Relaxed structures from a DFT study of interstitial N at the Lomer edge dislocation in Si (Fd-3m)

They can include metastable forms and reference structures, such as a clean host or a free molecule. Learned potentials proposed many of the starting structures, and made any amorphous part.

The host after the guest has left (Si560), relaxed in r2SCAN:
560
Lattice="19.118 -19.3038 -1.9265 19.1181 19.3038 1.9234 0 0 15.3992" pbc="T T T"
Si 19.182 -17.247 -0.002
Si 21.201 -15.869 -0.003
Si 17.368 -15.845 -0.003
Si 15.864 -11.684 0
Si 19.602 -11.749 -0.001
Si 23.452 -11.744 -0.003
Si 12.074 -11.586 0.017
Si 21.531 -10.36 -0.002
Si 25.437 -10.387 -0.003
Si 14.006 -10.315 0.007
Si 17.759 -10.324 -0.002
Si 8.27 -6.46 0
Si 12.108 -6.474 0
Si 15.824 -6.307 0.003
Si 19.53 -6.195 0.001
Si 23.387 -6.191 -0.008
Si 27.35 -6.063 -0.008
Si 31.281 -6.063 -0.014
Si 10.194 -5.23 0
Si 6.49 -5.007 -0.001
Si 13.894 -5.024 0.001
Si 17.582 -4.811 0.004
Si 21.399 -4.809 0.002
Si 25.283 -4.777 -0.014
Si 33.328 -4.742 -0.009
Si 29.325 -4.616 -0.02
Si 9.01 -1.235 -0.001
Si 11.393 -1.239 0
Si 5.408 -0.756 0
Si 14.989 -0.767 -0.002
Si 1.529 -0.699 -0.001
Si 18.864 -0.708 -0.001
Si 22.731 -0.679 -0.001
Si 35.885 -0.658 -0.004
Si 26.673 -0.572 -0.003
Si 31.941 -0.542 -0.005
Si 18.837 -18.591 1.922
Si 17.539 -14.489 1.923
Si 21.37 -14.499 1.922
Si 19.5 -13.116 1.923
Si 23.377 -13.145 1.922
Si 15.782 -12.997 1.925
Si 10.168 -9.018 1.926
Si 14.028 -9.018 1.924
Si 17.768 -8.988 1.923
Si 21.537 -8.968 1.922
Si 25.44 -8.951 1.921
Si 29.309 -8.944 1.92
Si 12.105 -7.754 1.924
Si 8.251 -7.733 1.926
Si 15.877 -7.63 1.924
Si 19.617 -7.569 1.922
Si 23.46 -7.587 1.92
Si 27.372 -7.506 1.919
Si 10.2 -3.983 1.925
Si 6.586 -3.706 1.925
Si 13.813 -3.718 1.926
Si 17.411 -3.445 1.932
Si 21.237 -3.432 1.929
Si 25.176 -3.384 1.904
Si 33.458 -3.347 1.916
Si 29.342 -3.171 1.896
Si 8.513 -2.467 1.925
Si 11.892 -2.471 1.925
Si 4.984 -2.088 1.925
Si 15.417 -2.096 1.926
Si 19.228 -2.034 1.937
Si 23.09 -2.023 1.928
Si 27.118 -2.007 1.854
Si 35.557 -2.014 1.92
Si 31.564 -1.907 1.912
Si 7.937 1.897 1.924
Si 12.463 1.893 1.925
Si 3.928 2.024 1.924
Si 16.471 2.021 1.925
Si 20.332 2.058 1.927
Si 24.119 2.074 1.948
Si 34.499 2.1 1.921
Si 30.992 2.487 1.915
Si 10.197 3.105 1.925
Si 6.037 3.34 1.923
Si 14.358 3.34 1.925
Si 18.307 3.441 1.927
Si 22.121 3.482 1.948
Si 32.909 3.731 1.919
Si 29.276 3.973 1.932
Si 8.25 7.47 1.924
Si 12.129 7.471 1.923
Si 16.035 7.571 1.922
Si 19.836 7.633 1.883
Si 23.578 7.72 1.866
Si 10.189 8.909 1.923
Si 14.053 8.924 1.924
Si 17.919 9.002 1.903
Si 21.682 9.049 1.899
Si 29.259 8.982 1.939
Si 25.449 9.051 1.91
Si 23.676 13.016 1.92
Si 16.102 13.145 1.918
Si 19.966 13.131 1.919
Si 18.099 14.512 1.92
Si 21.921 14.506 1.921
Si 27.604 2.44 1.956
Si 25.686 3.713 1.95
Si 27.318 7.709 1.953
Si 19.155 -17.243 3.846
Si 21.185 -15.869 3.846
Si 17.329 -15.845 3.846
Si 15.867 -11.683 3.847
Si 19.604 -11.748 3.847
Si 23.453 -11.743 3.846
Si 12.084 -11.572 3.848
Si 21.533 -10.358 3.846
Si 25.438 -10.384 3.846
Si 14.015 -10.307 3.847
Si 17.761 -10.325 3.847
Si 8.269 -6.457 3.849
Si 12.106 -6.475 3.848
Si 15.822 -6.312 3.847
Si 19.53 -6.2 3.847
Si 23.395 -6.185 3.845
Si 27.353 -6.061 3.844
Si 31.278 -6.056 3.844
Si 10.193 -5.229 3.849
Si 6.488 -5.007 3.849
Si 13.894 -5.026 3.848
Si 17.581 -4.818 3.848
Si 21.4 -4.816 3.847
Si 25.294 -4.769 3.84
Si 33.328 -4.741 3.844
Si 29.321 -4.605 3.841
Si 9.015 -1.233 3.848
Si 5.409 -0.757 3.85
Si 1.532 -0.701 3.849
Si 26.774 -0.708 3.761
Si 35.899 -0.665 3.846
Si 31.982 -0.568 3.842
Si 7.547 0.548 3.849
Si 12.87 0.546 3.849
Si 24.729 0.63 3.78
Si 3.597 0.671 3.849
Si 34.089 0.759 3.844
Si 28.21 1.092 3.786
Si 30.548 1.225 3.825
Si 10.193 4.566 3.849
Si 6.157 4.736 3.848
Si 14.222 4.739 3.849
Si 18.111 4.82 3.848
Si 21.821 4.989 3.764
Si 8.224 6.024 3.849
Si 12.154 6.026 3.85
Si 19.886 6.303 3.805
Si 23.604 6.435 3.773
Si 25.44 10.316 3.847
Si 14.054 10.362 3.846
Si 17.938 10.373 3.842
Si 21.705 10.355 3.843
Si 16.021 11.748 3.844
Si 23.6 11.707 3.845
Si 12.128 11.804 3.844
Si 19.86 11.77 3.845
Si 18.281 15.88 3.846
Si 22.112 15.859 3.847
Si 20.299 17.262 3.847
Si 11.4 -1.236 3.85
Si 15.014 -0.757 3.853
Si 18.923 -0.674 3.869
Si 22.807 -0.664 3.869
Si 16.833 0.675 3.853
Si 20.761 0.743 3.863
Si 25.421 5.009 3.872
Si 32.964 5.023 3.851
Si 29.202 5.188 3.875
Si 16.105 6.169 3.851
Si 27.271 6.415 3.89
Si 31.143 6.43 3.867
Si 18.837 -18.589 5.772
Si 17.539 -14.49 5.769
Si 21.37 -14.499 5.771
Si 19.5 -13.116 5.77
Si 23.378 -13.145 5.77
Si 15.782 -12.998 5.768
Si 10.168 -9.018 5.771
Si 14.028 -9.018 5.77
Si 17.769 -8.988 5.771
Si 21.539 -8.967 5.771
Si 25.441 -8.95 5.771
Si 29.309 -8.943 5.771
Si 12.105 -7.754 5.772
Si 8.251 -7.734 5.772
Si 15.877 -7.63 5.771
Si 19.618 -7.569 5.771
Si 23.462 -7.586 5.771
Si 27.372 -7.504 5.771
Si 10.2 -3.984 5.773
Si 6.588 -3.706 5.774
Si 13.813 -3.721 5.772
Si 17.408 -3.456 5.771
Si 21.236 -3.444 5.772
Si 25.187 -3.381 5.772
Si 33.459 -3.349 5.771
Si 29.333 -3.154 5.771
Si 8.515 -2.466 5.773
Si 11.893 -2.473 5.773
Si 4.985 -2.088 5.774
Si 15.418 -2.102 5.772
Si 19.227 -2.054 5.772
Si 23.094 -2.048 5.772
Si 27.104 -1.964 5.772
Si 35.559 -2.016 5.771
Si 31.568 -1.907 5.771
Si 25.256 1.738 5.773
Si 7.939 1.898 5.773
Si 12.493 1.898 5.773
Si 3.918 2.026 5.773
Si 16.557 2.044 5.773
Si 20.587 2.149 5.773
Si 27.547 2.116 5.772
Si 34.441 2.105 5.77
Si 30.864 2.495 5.771
Si 10.208 3.108 5.773
Si 6.034 3.34 5.773
Si 14.4 3.347 5.773
Si 18.431 3.46 5.773
Si 32.819 3.72 5.77
Si 22.186 3.881 5.773
Si 24.584 3.895 5.772
Si 29.029 3.889 5.771
Si 8.249 7.472 5.773
Si 12.127 7.475 5.773
Si 16.03 7.576 5.773
Si 19.844 7.616 5.773
Si 23.572 7.658 5.773
Si 27.33 7.744 5.773
Si 10.188 8.913 5.773
Si 14.05 8.931 5.772
Si 17.926 8.994 5.773
Si 21.695 9.027 5.772
Si 25.424 9.032 5.773
Si 29.273 9 5.772
Si 23.674 13.015 5.773
Si 16.101 13.145 5.771
Si 19.964 13.131 5.772
Si 18.098 14.512 5.772
Si 21.92 14.505 5.772
Si 19.181 -17.246 7.696
Si 21.2 -15.869 7.696
Si 17.367 -15.845 7.696
Si 15.863 -11.686 7.693
Si 19.604 -11.749 7.695
Si 23.453 -11.743 7.695
Si 12.073 -11.587 7.677
Si 21.533 -10.359 7.695
Si 25.438 -10.385 7.696
Si 14.005 -10.317 7.686
Si 17.758 -10.326 7.694
Si 8.27 -6.46 7.699
Si 12.107 -6.476 7.696
Si 15.822 -6.312 7.696
Si 19.531 -6.2 7.696
Si 23.395 -6.185 7.698
Si 27.353 -6.062 7.699
Si 31.278 -6.056 7.699
Si 10.194 -5.231 7.697
Si 6.49 -5.007 7.699
Si 13.894 -5.027 7.696
Si 17.581 -4.819 7.695
Si 21.4 -4.816 7.696
Si 25.294 -4.769 7.703
Si 33.328 -4.741 7.7
Si 29.321 -4.605 7.702
Si 9.016 -1.232 7.697
Si 11.402 -1.235 7.695
Si 5.41 -0.755 7.698
Si 15.014 -0.758 7.692
Si 1.532 -0.699 7.697
Si 18.923 -0.675 7.676
Si 22.807 -0.664 7.676
Si 35.898 -0.662 7.693
Si 31.981 -0.567 7.699
Si 7.547 0.549 7.697
Si 12.871 0.546 7.696
Si 3.597 0.672 7.698
Si 16.833 0.674 7.692
Si 20.761 0.742 7.682
Si 34.087 0.76 7.696
Si 30.548 1.227 7.717
Si 10.192 4.567 7.698
Si 6.157 4.737 7.697
Si 14.222 4.74 7.697
Si 18.111 4.821 7.698
Si 25.42 5.01 7.673
Si 32.964 5.021 7.69
Si 29.202 5.187 7.667
Si 8.224 6.025 7.697
Si 12.154 6.027 7.697
Si 16.104 6.17 7.696
Si 19.887 6.304 7.74
Si 27.271 6.414 7.654
Si 31.143 6.428 7.674
Si 25.44 10.316 7.698
Si 14.053 10.363 7.699
Si 17.937 10.374 7.703
Si 21.704 10.355 7.702
Si 16.02 11.749 7.7
Si 23.6 11.707 7.7
Si 12.128 11.805 7.698
Si 19.86 11.77 7.699
Si 18.283 15.878 7.698
Si 22.113 15.858 7.698
Si 20.301 17.26 7.697
Si 26.774 -0.707 7.783
Si 24.729 0.63 7.765
Si 28.209 1.093 7.758
Si 21.822 4.989 7.782
Si 23.603 6.436 7.773
Si 18.833 -18.588 9.622
Si 17.557 -14.489 9.62
Si 21.379 -14.499 9.621
Si 19.512 -13.114 9.62
Si 23.383 -13.144 9.621
Si 15.807 -12.991 9.623
Si 10.167 -9.032 9.61
Si 14.025 -9.027 9.613
Si 17.768 -8.989 9.619
Si 21.537 -8.969 9.62
Si 25.441 -8.952 9.622
Si 29.309 -8.945 9.623
Si 12.102 -7.763 9.615
Si 8.263 -7.727 9.629
Si 15.874 -7.635 9.616
Si 19.617 -7.569 9.619
Si 23.46 -7.588 9.622
Si 27.372 -7.507 9.624
Si 10.204 -3.982 9.62
Si 6.588 -3.704 9.622
Si 13.812 -3.722 9.62
Si 17.411 -3.448 9.612
Si 21.237 -3.433 9.614
Si 25.175 -3.385 9.639
Si 33.455 -3.342 9.624
Si 29.341 -3.17 9.647
Si 8.515 -2.467 9.621
Si 11.894 -2.47 9.62
Si 4.986 -2.086 9.623
Si 15.416 -2.099 9.618
Si 19.228 -2.036 9.608
Si 23.09 -2.023 9.617
Si 35.554 -2.01 9.62
Si 31.562 -1.905 9.629
Si 7.937 1.897 9.623
Si 12.463 1.893 9.621
Si 3.928 2.024 9.623
Si 16.471 2.022 9.619
Si 20.333 2.058 9.618
Si 24.119 2.075 9.599
Si 34.499 2.1 9.62
Si 27.605 2.44 9.588
Si 30.992 2.487 9.629
Si 10.197 3.105 9.621
Si 6.037 3.34 9.622
Si 14.358 3.34 9.62
Si 18.308 3.442 9.618
Si 22.121 3.483 9.598
Si 25.686 3.713 9.594
Si 32.909 3.731 9.623
Si 29.276 3.973 9.612
Si 8.25 7.471 9.623
Si 12.128 7.473 9.623
Si 16.033 7.573 9.625
Si 27.317 7.709 9.591
Si 10.189 8.912 9.623
Si 14.051 8.928 9.623
Si 17.918 9.003 9.643
Si 21.681 9.049 9.647
Si 29.259 8.981 9.604
Si 25.448 9.051 9.635
Si 23.676 13.016 9.625
Si 16.101 13.145 9.627
Si 19.965 13.131 9.627
Si 18.099 14.512 9.625
Si 21.921 14.506 9.625
Si 27.117 -2.007 9.69
Si 19.835 7.634 9.663
Si 23.578 7.72 9.68
Si 19.182 -17.246 11.547
Si 21.201 -15.868 11.546
Si 17.369 -15.843 11.546
Si 15.878 -11.678 11.547
Si 19.609 -11.748 11.546
Si 23.456 -11.744 11.546
Si 12.101 -11.566 11.548
Si 21.536 -10.359 11.545
Si 25.44 -10.387 11.546
Si 14.026 -10.3 11.548
Si 17.769 -10.32 11.547
Si 12.103 -6.488 11.546
Si 8.282 -6.449 11.548
Si 15.82 -6.316 11.542
Si 19.528 -6.198 11.542
Si 10.203 -5.223 11.547
Si 6.495 -5.003 11.548
Si 13.89 -5.033 11.544
Si 17.578 -4.816 11.539
Si 21.397 -4.811 11.542
Si 33.322 -4.735 11.55
Si 9.01 -1.236 11.547
Si 11.393 -1.24 11.547
Si 5.408 -0.756 11.548
Si 14.989 -0.767 11.545
Si 1.529 -0.699 11.548
Si 18.865 -0.708 11.544
Si 22.731 -0.679 11.546
Si 35.886 -0.659 11.545
Si 26.672 -0.572 11.547
Si 31.941 -0.543 11.547
Si 7.545 0.548 11.548
Si 12.855 0.545 11.547
Si 3.596 0.673 11.548
Si 16.798 0.667 11.545
Si 20.674 0.713 11.545
Si 24.53 0.757 11.543
Si 34.075 0.77 11.546
Si 28.098 1.242 11.54
Si 30.481 1.247 11.546
Si 10.195 4.564 11.547
Si 6.162 4.736 11.547
Si 14.226 4.736 11.546
Si 18.12 4.81 11.545
Si 21.931 4.828 11.539
Si 25.592 5.016 11.531
Si 32.997 5.028 11.548
Si 29.281 5.224 11.539
Si 8.228 6.024 11.547
Si 12.159 6.025 11.547
Si 16.115 6.167 11.546
Si 19.973 6.212 11.547
Si 23.675 6.328 11.546
Si 27.367 6.469 11.541
Si 31.201 6.462 11.542
Si 14.054 10.362 11.55
Si 18.279 15.886 11.546
Si 22.113 15.863 11.547
Si 20.299 17.264 11.546
Si 23.386 -6.192 11.551
Si 27.349 -6.064 11.551
Si 31.279 -6.062 11.555
Si 25.282 -4.777 11.557
Si 29.323 -4.616 11.563
Si 25.457 10.325 11.56
Si 17.935 10.38 11.564
Si 21.704 10.367 11.568
Si 23.608 11.707 11.552
Si 12.128 11.803 11.551
Si 16.018 11.752 11.557
Si 19.858 11.777 11.559
Si 18.833 -18.588 13.472
Si 17.558 -14.489 13.472
Si 21.379 -14.5 13.471
Si 19.512 -13.114 13.471
Si 23.384 -13.145 13.471
Si 15.807 -12.991 13.471
Si 10.168 -9.03 13.486
Si 14.028 -9.021 13.48
Si 17.77 -8.984 13.474
Si 21.533 -8.972 13.472
Si 25.439 -8.955 13.471
Si 29.31 -8.949 13.471
Si 12.104 -7.76 13.48
Si 8.264 -7.726 13.469
Si 15.878 -7.626 13.476
Si 19.619 -7.563 13.472
Si 23.454 -7.595 13.471
Si 27.371 -7.512 13.471
Si 10.2 -3.984 13.475
Si 6.585 -3.705 13.474
Si 13.806 -3.727 13.47
Si 17.394 -3.463 13.47
Si 21.218 -3.445 13.471
Si 25.163 -3.364 13.471
Si 33.448 -3.337 13.472
Si 29.311 -3.133 13.471
Si 8.512 -2.468 13.473
Si 11.89 -2.472 13.474
Si 4.984 -2.087 13.474
Si 15.406 -2.104 13.47
Si 19.205 -2.056 13.471
Si 23.062 -2.035 13.472
Si 35.551 -2.009 13.471
Si 27.057 -1.914 13.471
Si 31.551 -1.896 13.472
Si 7.937 1.896 13.473
Si 12.458 1.893 13.472
Si 3.928 2.024 13.473
Si 16.462 2.02 13.472
Si 20.32 2.058 13.472
Si 24.1 2.093 13.473
Si 34.499 2.102 13.47
Si 27.596 2.468 13.472
Si 30.979 2.478 13.471
Si 10.196 3.105 13.472
Si 6.037 3.34 13.472
Si 14.353 3.34 13.472
Si 18.301 3.439 13.472
Si 22.12 3.474 13.473
Si 25.682 3.727 13.472
Si 32.901 3.724 13.471
Si 29.282 3.986 13.472
Si 8.253 7.469 13.472
Si 12.132 7.471 13.472
Si 16.041 7.567 13.472
Si 19.877 7.576 13.473
Si 23.608 7.634 13.473
Si 27.36 7.742 13.472
Si 10.192 8.908 13.472
Si 14.059 8.923 13.471
Si 17.949 8.968 13.473
Si 21.718 9.002 13.472
Si 25.45 9.024 13.473
Si 29.291 9.008 13.472
Si 23.68 13.023 13.472
Si 19.959 13.149 13.473
Si 16.094 13.157 13.474
Si 18.092 14.524 13.473
Si 21.922 14.511 13.472
Si 7.545 0.548 15.398
Si 12.855 0.546 15.398
Si 3.595 0.672 15.398
Si 16.798 0.667 15.397
Si 20.674 0.713 15.398
Si 24.53 0.757 15.401
Si 34.075 0.77 15.395
Si 28.098 1.242 15.403
Si 30.481 1.247 15.397
Si 10.195 4.564 15.398
Si 6.162 4.735 15.398
Si 14.226 4.736 15.398
Si 18.12 4.81 15.399
Si 21.931 4.827 15.406
Si 25.592 5.016 15.413
Si 32.997 5.028 15.393
Si 29.281 5.224 15.404
Si 8.228 6.024 15.398
Si 12.159 6.024 15.398
Si 16.115 6.166 15.398
Si 19.973 6.211 15.398
Si 23.675 6.328 15.399
Si 27.367 6.469 15.403
Si 31.201 6.462 15.4
Si 25.458 10.326 15.385
Si 14.06 10.354 15.396
Si 17.937 10.379 15.382
Si 21.705 10.367 15.377
Si 16.02 11.749 15.389
Si 23.608 11.707 15.392
Si 12.135 11.791 15.397
Si 19.859 11.776 15.385
Si 18.277 15.886 15.399
Si 22.111 15.863 15.397
Si 20.297 17.264 15.397
